Relaxed structures: P63mc CdBr2(0001) [4H polytype] on P42/mmc PtS(100)

6 cells of CdBr2(0001) on 4 of PtS(100), with [1-100] along [010]; the film is strained by +2.3% and +0.6% in the plane and −1.1% along its normal. The learned potential PET-MAD placed the film on the substrate, for up to three pairs of terminations. DFT then relaxed up to 6 Å on each side of the interface, with the rest of the substrate held and the rest of the film rigid, and the same atoms of each slab alone.

The interface (48 Br, 24 Cd, 56 Pt and 56 S atoms), relaxed in r2SCAN+rVV10:
184
Lattice="6.9529 0 0 0 12.2425 0 0 0 61.44" pbc="T T F"
Pt 3.421 9.178 6.923
Pt 6.897 9.178 6.923
S 3.47 1.526 8.333
S 6.947 1.526 8.333
S 3.47 4.583 8.327
S 6.946 4.583 8.327
Pt 1.732 0.006 8.491
Pt 5.209 0.006 8.491
Pt 1.733 6.104 8.486
Pt 5.209 6.104 8.486
S 3.47 7.591 8.488
S 6.946 7.591 8.488
S 3.471 10.763 8.486
S 6.947 10.763 8.486
Pt 3.473 3.057 10.057
Pt 6.95 3.057 10.057
Pt 0 9.179 10.157
Pt 3.476 9.179 10.157
S 0.001 1.541 11.822
S 3.478 1.541 11.822
S 0.003 4.578 11.82
S 3.479 4.578 11.82
Pt 1.74 0.011 11.855
Pt 5.216 0.011 11.855
Pt 1.74 6.108 11.855
Pt 5.216 6.108 11.855
S 0.001 7.633 11.873
S 3.478 7.633 11.873
S 0.003 10.728 11.871
S 3.479 10.728 11.871
Pt 0 3.061 13.57
Pt 3.476 3.061 13.57
Pt 0 9.182 13.57
Pt 3.476 9.182 13.57
Pt 1.738 0 15.309
Pt 5.215 0 15.309
S 0 1.53 15.309
S 3.476 1.53 15.309
S 0 4.591 15.309
S 3.476 4.591 15.309
Pt 1.738 6.121 15.309
Pt 5.215 6.121 15.309
S 0 7.652 15.309
S 3.476 7.652 15.309
S 0 10.712 15.309
S 3.476 10.712 15.309
Pt 0 3.061 17.047
Pt 3.476 3.061 17.047
Pt 0 9.182 17.047
Pt 3.476 9.182 17.047
Pt 1.738 0 18.785
Pt 5.215 0 18.785
S 0 1.53 18.785
S 3.476 1.53 18.785
S 0 4.591 18.785
S 3.476 4.591 18.785
Pt 1.738 6.121 18.785
Pt 5.215 6.121 18.785
S 0 7.652 18.785
S 3.476 7.652 18.785
S 0 10.712 18.785
S 3.476 10.712 18.785
Pt 0 3.061 20.523
Pt 3.476 3.061 20.523
Pt 0 9.182 20.523
Pt 3.476 9.182 20.523
Pt 1.738 0 22.262
Pt 5.215 0 22.262
S 0 1.53 22.262
S 3.476 1.53 22.262
S 0 4.591 22.262
S 3.476 4.591 22.262
Pt 1.738 6.121 22.262
Pt 5.215 6.121 22.262
S 0 7.652 22.262
S 3.476 7.652 22.262
S 0 10.712 22.262
S 3.476 10.712 22.262
Pt 0 3.061 24
Pt 3.476 3.061 24
Pt 0 9.182 24
Pt 3.476 9.182 24
S 3.473 1.504 25.691
S 6.951 1.523 25.713
S 0.004 4.616 25.703
S 3.481 4.62 25.679
Pt 1.742 6.143 25.731
Pt 5.22 6.144 25.737
Pt 1.733 12.233 25.721
Pt 5.214 12.233 25.728
S 0.005 7.683 25.787
S 3.479 7.681 25.776
S 3.473 10.703 25.757
S 6.951 10.696 25.769
Pt 0.007 3.077 27.435
Pt 3.474 3.072 27.382
Pt 3.474 9.21 27.541
Pt 0.012 9.203 27.565
S 3.5 4.649 29.014
Pt 5.208 0.088 29.137
S 3.474 1.582 29.139
S 6.947 1.567 29.147
Pt 1.751 6.102 29.131
Pt 5.237 6.112 29.105
Pt 1.741 0.091 29.162
S 0.008 4.604 29.153
S 3.489 7.652 29.246
S 0 10.796 29.242
S 3.476 10.78 29.246
S 0.021 7.65 29.295
Pt 3.5 3.255 30.724
Pt 6.831 3.049 30.83
Br 6.704 0.891 32.737
Br 3.179 6.639 32.73
Br 6.603 8.854 32.675
Br 3.134 10.88 32.734
Br 6.725 4.69 32.846
Br 3.261 2.531 33.098
Cd 1.992 8.776 34.124
Cd 5.451 6.87 34.246
Cd 5.439 10.828 34.201
Cd 1.979 0.498 34.441
Cd 2.067 4.77 34.447
Cd 5.602 2.658 34.592
Br 0.809 6.821 35.807
Br 4.234 8.803 35.797
Br 0.762 10.776 35.819
Br 4.398 0.526 35.927
Br 4.409 4.78 35.914
Br 0.969 2.684 35.995
Br 6.702 0.634 39.015
Br 3.225 2.675 39.015
Br 6.702 4.715 39.015
Br 3.225 6.756 39.015
Br 6.702 8.796 39.015
Br 3.225 10.836 39.015
Cd 4.385 0.636 40.558
Cd 0.908 2.676 40.558
Cd 4.385 4.717 40.558
Cd 0.908 6.757 40.558
Cd 4.385 8.797 40.558
Cd 0.908 10.838 40.558
Br 2.069 0.636 42.105
Br 5.545 2.676 42.105
Br 2.069 4.717 42.105
Br 5.545 6.757 42.105
Br 2.069 8.798 42.105
Br 5.545 10.838 42.105
Br 6.701 0.636 45.249
Br 3.224 2.677 45.249
Br 6.701 4.717 45.249
Br 3.224 6.758 45.249
Br 6.701 8.798 45.249
Br 3.224 10.838 45.249
Cd 2.066 0.634 46.792
Cd 5.542 2.675 46.792
Cd 2.066 4.715 46.792
Cd 5.542 6.756 46.792
Cd 2.066 8.796 46.792
Cd 5.542 10.837 46.792
Br 4.38 0.635 48.337
Br 0.904 2.675 48.337
Br 4.38 4.716 48.337
Br 0.904 6.756 48.337
Br 4.38 8.797 48.337
Br 0.904 10.837 48.337
Br 6.721 0.634 51.466
Br 3.245 2.674 51.466
Br 6.721 4.715 51.466
Br 3.245 6.755 51.466
Br 6.721 8.796 51.466
Br 3.245 10.836 51.466
Cd 4.404 0.636 53
Cd 0.927 2.676 53
Cd 4.404 4.717 53
Cd 0.927 6.757 53
Cd 4.404 8.797 53
Cd 0.927 10.838 53
Br 2.086 0.636 54.533
Br 5.562 2.677 54.533
Br 2.086 4.717 54.533
Br 5.562 6.758 54.533
Br 2.086 8.798 54.533
Br 5.562 10.838 54.533

The strained slab of P63mc CdBr2(0001) [4H polytype] alone (48 Br and 24 Cd atoms), relaxed in r2SCAN+rVV10:
72
Lattice="6.9529 0 0 0 12.2425 0 0 0 35.84" pbc="T T F"
Br 6.674 0.654 7.065
Br 3.197 2.695 7.065
Br 6.674 4.735 7.065
Br 3.197 6.776 7.065
Br 6.674 8.816 7.065
Br 3.197 10.857 7.065
Cd 2.039 0.654 8.603
Cd 5.516 2.695 8.603
Cd 2.039 4.735 8.603
Cd 5.516 6.776 8.603
Cd 2.039 8.816 8.603
Cd 5.516 10.857 8.603
Br 4.355 0.653 10.136
Br 0.878 2.693 10.136
Br 4.355 4.733 10.136
Br 0.878 6.774 10.136
Br 4.355 8.814 10.136
Br 0.878 10.855 10.136
Br 6.694 0.655 13.257
Br 3.217 2.696 13.257
Br 6.694 4.736 13.257
Br 3.217 6.776 13.257
Br 6.694 8.817 13.257
Br 3.217 10.857 13.257
Cd 4.376 0.657 14.8
Cd 0.9 2.697 14.8
Cd 4.376 4.737 14.8
Cd 0.9 6.778 14.8
Cd 4.376 8.818 14.8
Cd 0.9 10.859 14.8
Br 2.061 0.657 16.347
Br 5.537 2.697 16.347
Br 2.061 4.738 16.347
Br 5.537 6.778 16.347
Br 2.061 8.819 16.347
Br 5.537 10.859 16.347
Br 6.693 0.657 19.491
Br 3.216 2.697 19.491
Br 6.693 4.738 19.491
Br 3.216 6.778 19.491
Br 6.693 8.819 19.491
Br 3.216 10.859 19.491
Cd 2.057 0.655 21.034
Cd 5.534 2.696 21.034
Cd 2.057 4.736 21.034
Cd 5.534 6.777 21.034
Cd 2.057 8.817 21.034
Cd 5.534 10.857 21.034
Br 4.372 0.656 22.578
Br 0.896 2.696 22.578
Br 4.372 4.737 22.578
Br 0.896 6.777 22.578
Br 4.372 8.817 22.578
Br 0.896 10.858 22.578
Br 6.713 0.655 25.708
Br 3.236 2.695 25.708
Br 6.713 4.736 25.708
Br 3.236 6.776 25.708
Br 6.713 8.816 25.708
Br 3.236 10.857 25.708
Cd 4.395 0.656 27.242
Cd 0.919 2.697 27.242
Cd 4.395 4.737 27.242
Cd 0.919 6.778 27.242
Cd 4.395 8.818 27.242
Cd 0.919 10.859 27.242
Br 2.077 0.657 28.775
Br 5.554 2.697 28.775
Br 2.077 4.738 28.775
Br 5.554 6.778 28.775
Br 2.077 8.819 28.775
Br 5.554 10.859 28.775

The interface (48 Br, 24 Cd, 56 Pt and 56 S atoms), relaxed in r2SCAN+rVV10:
184
Lattice="6.9529 0 0 0 12.2425 0 0 0 64" pbc="T T F"
S 3.447 1.509 7.489
S 6.924 1.509 7.489
S 3.447 10.701 7.468
S 6.923 10.701 7.468
Pt 1.708 12.226 7.57
Pt 5.184 12.226 7.57
Pt 3.46 2.962 9.207
Pt 6.937 2.962 9.207
Pt 3.459 9.265 9.203
Pt 6.935 9.265 9.203
S 3.469 1.513 10.92
S 6.946 1.513 10.92
S 3.475 4.598 10.875
S 6.952 4.598 10.875
Pt 1.737 6.119 10.917
Pt 5.213 6.119 10.917
S 3.475 7.639 10.88
S 6.951 7.639 10.88
S 3.47 10.718 10.914
S 6.946 10.718 10.914
Pt 1.732 12.237 10.877
Pt 5.208 12.237 10.877
Pt 3.472 3.064 12.624
Pt 6.949 3.064 12.624
Pt 3.473 9.176 12.624
Pt 6.95 9.176 12.624
Pt 1.738 0 14.354
Pt 5.215 0 14.354
S 0 1.53 14.354
S 3.476 1.53 14.354
S 0 4.591 14.354
S 3.476 4.591 14.354
Pt 1.738 6.121 14.354
Pt 5.215 6.121 14.354
S 0 7.652 14.354
S 3.476 7.652 14.354
S 0 10.712 14.354
S 3.476 10.712 14.354
Pt 0 3.061 16.093
Pt 3.476 3.061 16.093
Pt 0 9.182 16.093
Pt 3.476 9.182 16.093
Pt 1.738 0 17.831
Pt 5.215 0 17.831
S 0 1.53 17.831
S 3.476 1.53 17.831
S 0 4.591 17.831
S 3.476 4.591 17.831
Pt 1.738 6.121 17.831
Pt 5.215 6.121 17.831
S 0 7.652 17.831
S 3.476 7.652 17.831
S 0 10.712 17.831
S 3.476 10.712 17.831
Pt 0 3.061 19.569
Pt 3.476 3.061 19.569
Pt 0 9.182 19.569
Pt 3.476 9.182 19.569
Pt 1.738 0 21.307
Pt 5.215 0 21.307
S 0 1.53 21.307
S 3.476 1.53 21.307
S 0 4.591 21.307
S 3.476 4.591 21.307
Pt 1.738 6.121 21.307
Pt 5.215 6.121 21.307
S 0 7.652 21.307
S 3.476 7.652 21.307
S 0 10.712 21.307
S 3.476 10.712 21.307
Pt 0 3.061 23.045
Pt 3.476 3.061 23.045
Pt 0 9.182 23.045
Pt 3.476 9.182 23.045
Pt 1.738 0 24.784
Pt 5.215 0 24.784
S 0 1.53 24.784
S 3.476 1.53 24.784
S 0 4.591 24.784
S 3.476 4.591 24.784
Pt 1.738 6.121 24.784
Pt 5.215 6.121 24.784
S 0 7.652 24.784
S 3.476 7.652 24.784
S 0 10.712 24.784
S 3.476 10.712 24.784
Pt 0.012 3.064 26.524
Pt 3.482 3.064 26.525
Pt 0.009 9.179 26.524
Pt 3.485 9.178 26.525
Pt 5.23 0.001 28.145
Pt 1.754 -0.001 28.163
S 0.016 1.51 28.239
S 3.493 1.511 28.24
S 0.013 10.732 28.239
S 3.496 10.731 28.241
S 0.02 4.59 28.262
S 3.495 4.59 28.263
S 0.019 7.653 28.262
S 3.496 7.653 28.264
Pt 1.758 6.122 28.432
Pt 5.235 6.121 28.411
Pt 0.009 3.119 29.928
Pt 3.518 3.119 29.93
Pt 0.004 9.124 29.928
Pt 3.524 9.123 29.931
Pt 1.772 6.124 31.419
Pt 5.249 6.12 31.452
S 0.036 4.598 31.601
S 3.51 4.597 31.605
S 0.034 7.647 31.599
S 3.513 7.647 31.605
Br 1.894 1.829 34.74
Br 5.363 12.005 34.728
Br 5.367 3.86 34.838
Br 1.895 9.947 34.754
Br 1.901 5.895 34.887
Br 5.369 7.915 34.864
Cd 0.744 12.009 36.25
Cd 4.213 1.804 36.297
Cd 4.21 9.974 36.314
Cd 0.733 3.836 36.36
Cd 4.214 5.885 36.422
Cd 0.735 7.942 36.381
Br 6.539 1.77 37.838
Br 3.054 12.015 37.82
Br 3.052 3.809 37.892
Br 6.537 5.88 37.919
Br 3.052 7.963 37.905
Br 6.539 10.013 37.851
Br 1.966 1.807 40.993
Br 5.442 3.847 40.993
Br 1.966 5.888 40.993
Br 5.442 7.928 40.993
Br 1.966 9.969 40.993
Br 5.442 12.009 40.993
Cd 6.601 1.808 42.537
Cd 3.125 3.849 42.537
Cd 6.601 5.889 42.537
Cd 3.125 7.929 42.537
Cd 6.601 9.97 42.537
Cd 3.125 12.01 42.537
Br 4.286 1.808 44.083
Br 0.809 3.849 44.083
Br 4.286 5.889 44.083
Br 0.809 7.93 44.083
Br 4.286 9.97 44.083
Br 0.809 12.011 44.083
Br 1.965 1.809 47.227
Br 5.441 3.849 47.227
Br 1.965 5.89 47.227
Br 5.441 7.93 47.227
Br 1.965 9.97 47.227
Br 5.441 12.011 47.227
Cd 4.282 1.807 48.771
Cd 0.806 3.847 48.771
Cd 4.282 5.888 48.771
Cd 0.806 7.928 48.771
Cd 4.282 9.969 48.771
Cd 0.806 12.009 48.771
Br 6.597 1.807 50.315
Br 3.121 3.848 50.315
Br 6.597 5.888 50.315
Br 3.121 7.929 50.315
Br 6.597 9.969 50.315
Br 3.121 12.01 50.315
Br 1.985 1.806 53.445
Br 5.461 3.847 53.445
Br 1.985 5.887 53.445
Br 5.461 7.928 53.445
Br 1.985 9.968 53.445
Br 5.461 12.009 53.445
Cd 6.62 1.808 54.978
Cd 3.144 3.849 54.978
Cd 6.62 5.889 54.978
Cd 3.144 7.929 54.978
Cd 6.62 9.97 54.978
Cd 3.144 12.01 54.978
Br 4.303 1.809 56.512
Br 0.826 3.849 56.512
Br 4.303 5.89 56.512
Br 0.826 7.93 56.512
Br 4.303 9.97 56.512
Br 0.826 12.011 56.512
